Relaxed point defects in W2C (P-31m)

Each is one defect in a periodic cell, named by the atoms that it adds and removes. Nearby atoms may have rearranged, and its site needn't be the most stable one. Unless it was free, the lattice is the bulk crystal's, which may come from another functional.

Ge in place of one W atom (C24GeW47), relaxed in r2SCAN:
72
Lattice="0 0 9.488 5.2264 9.0524 0 -10.4528 0 0" pbc="T T T"
C -5.211 0 0.04
C -0.075 0 0.002
Ge -8.462 0 0.886
W -0.93 1.521 1.145
W 4.297 7.532 1.145
W -3.483 0 1.194
W -6.089 1.53 1.192
W -3.465 3.038 1.197
W 1.761 3.081 1.209
W -6.112 4.536 1.188
W -0.886 4.516 1.188
W -3.466 5.972 1.209
W 1.761 6.014 1.197
W -0.862 7.523 1.192
C -7.858 1.488 2.339
C -2.632 7.565 2.339
C -2.614 1.504 2.404
C -5.221 3.028 2.388
C -0.005 2.98 2.361
C 0.005 6.024 2.388
C -5.231 6.072 2.361
C 2.612 7.548 2.404
W -6.956 0 3.558
W -1.744 0 3.601
W -9.522 1.526 3.588
W -4.362 1.501 3.586
W -6.975 3.02 3.567
W -1.746 3.028 3.573
W -4.339 4.545 3.556
W 0.888 4.508 3.556
W -6.973 6.024 3.573
W -1.748 6.032 3.567
W -4.295 7.527 3.588
W 0.865 7.551 3.586
C -10.424 0 4.715
C -5.248 0 4.749
C -7.842 4.519 4.75
C -2.616 4.533 4.75
W -8.731 0 5.94
W -3.494 0 5.91
W -6.096 1.503 5.934
W -0.869 1.503 5.912
W -3.497 3.032 5.914
W 1.743 3.02 5.915
W -6.103 4.535 5.926
W -0.877 4.517 5.926
W -3.483 6.032 5.915
W 1.729 6.02 5.914
W -0.87 7.549 5.934
W 4.357 7.549 5.912
C -7.853 1.507 7.134
C -2.627 1.521 7.094
C -5.236 3.023 7.124
C 0.002 3.002 7.131
C -0.009 6.03 7.124
C -5.225 6.051 7.131
C -2.627 7.546 7.134
C 2.599 7.532 7.094
W -6.909 0 8.281
W -1.783 0 8.284
W -4.369 1.501 8.313
W 0.839 1.488 8.333
W -6.979 3.012 8.33
W -1.75 3.006 8.319
W -4.359 4.532 8.319
W 0.868 4.52 8.319
W -1.753 6.04 8.33
W 3.477 6.046 8.319
W -4.388 7.564 8.333
W 0.857 7.552 8.313
C -2.605 4.512 9.463
C 2.621 4.541 9.463

Ge in place of one C atom (C23GeW48), relaxed in r2SCAN:
72
Lattice="0 0 9.488 5.2264 9.0524 0 -10.4528 0 0" pbc="T T T"
W -1.051 1.375 1.04
W -8.505 2.928 1.04
W -0.896 4.749 1.04
W -6.053 1.506 1.171
W -3.493 3.019 1.169
W -6.107 4.538 1.174
W -3.49 6.02 1.174
W 1.748 6.042 1.169
W -6.082 7.546 1.174
W -0.891 7.584 1.171
W -3.481 9.044 1.169
W 1.718 9.015 1.171
C -7.777 1.473 2.372
C -2.676 1.473 2.372
C -5.226 3.037 2.372
Ge 0 3.017 2.372
C -5.226 6.035 2.372
C 0 6.107 2.372
C -2.63 7.534 2.372
C 2.63 7.534 2.372
W -4.4 1.506 3.573
W -6.96 3.019 3.575
W -4.346 4.538 3.57
W -6.963 6.02 3.57
W -1.748 6.042 3.575
W -4.371 7.546 3.57
W 0.891 7.584 3.573
W -1.718 9.015 3.573
W 3.481 9.044 3.575
W -9.401 1.375 3.704
W -1.948 2.928 3.704
W 0.896 4.749 3.704
C -5.226 0 4.755
C -7.809 4.519 4.77
C -2.622 4.556 4.77
C 5.205 9.03 4.77
W -6.077 1.508 5.92
W -0.89 1.498 5.923
W -8.692 3.006 5.923
W -6.105 4.529 5.935
W -0.871 4.548 5.923
W -3.483 6.027 5.935
W -6.091 7.548 5.935
W -0.881 7.562 5.92
W 1.731 9.035 5.92
W -3.481 3.029 5.955
W 1.751 6.026 5.955
W -3.496 9.05 5.955
C -7.819 1.497 7.116
C -2.634 1.497 7.116
C -5.226 3.016 7.116
C 0 3.017 7.116
C -5.226 6.035 7.116
C 0 6.059 7.116
C -2.612 7.545 7.116
C 2.612 7.545 7.116
W -9.563 1.498 8.309
W -4.376 1.508 8.312
W -6.972 3.029 8.276
W -1.76 3.006 8.309
W -4.348 4.529 8.297
W 0.871 4.548 8.309
W -6.969 6.027 8.297
W -1.751 6.026 8.276
W -4.362 7.548 8.297
W 0.881 7.562 8.312
W -1.731 9.035 8.312
W 3.496 9.05 8.276
C -5.226 0 9.477
C -2.643 4.519 9.462
C 2.622 4.556 9.462
C -5.205 9.03 9.462
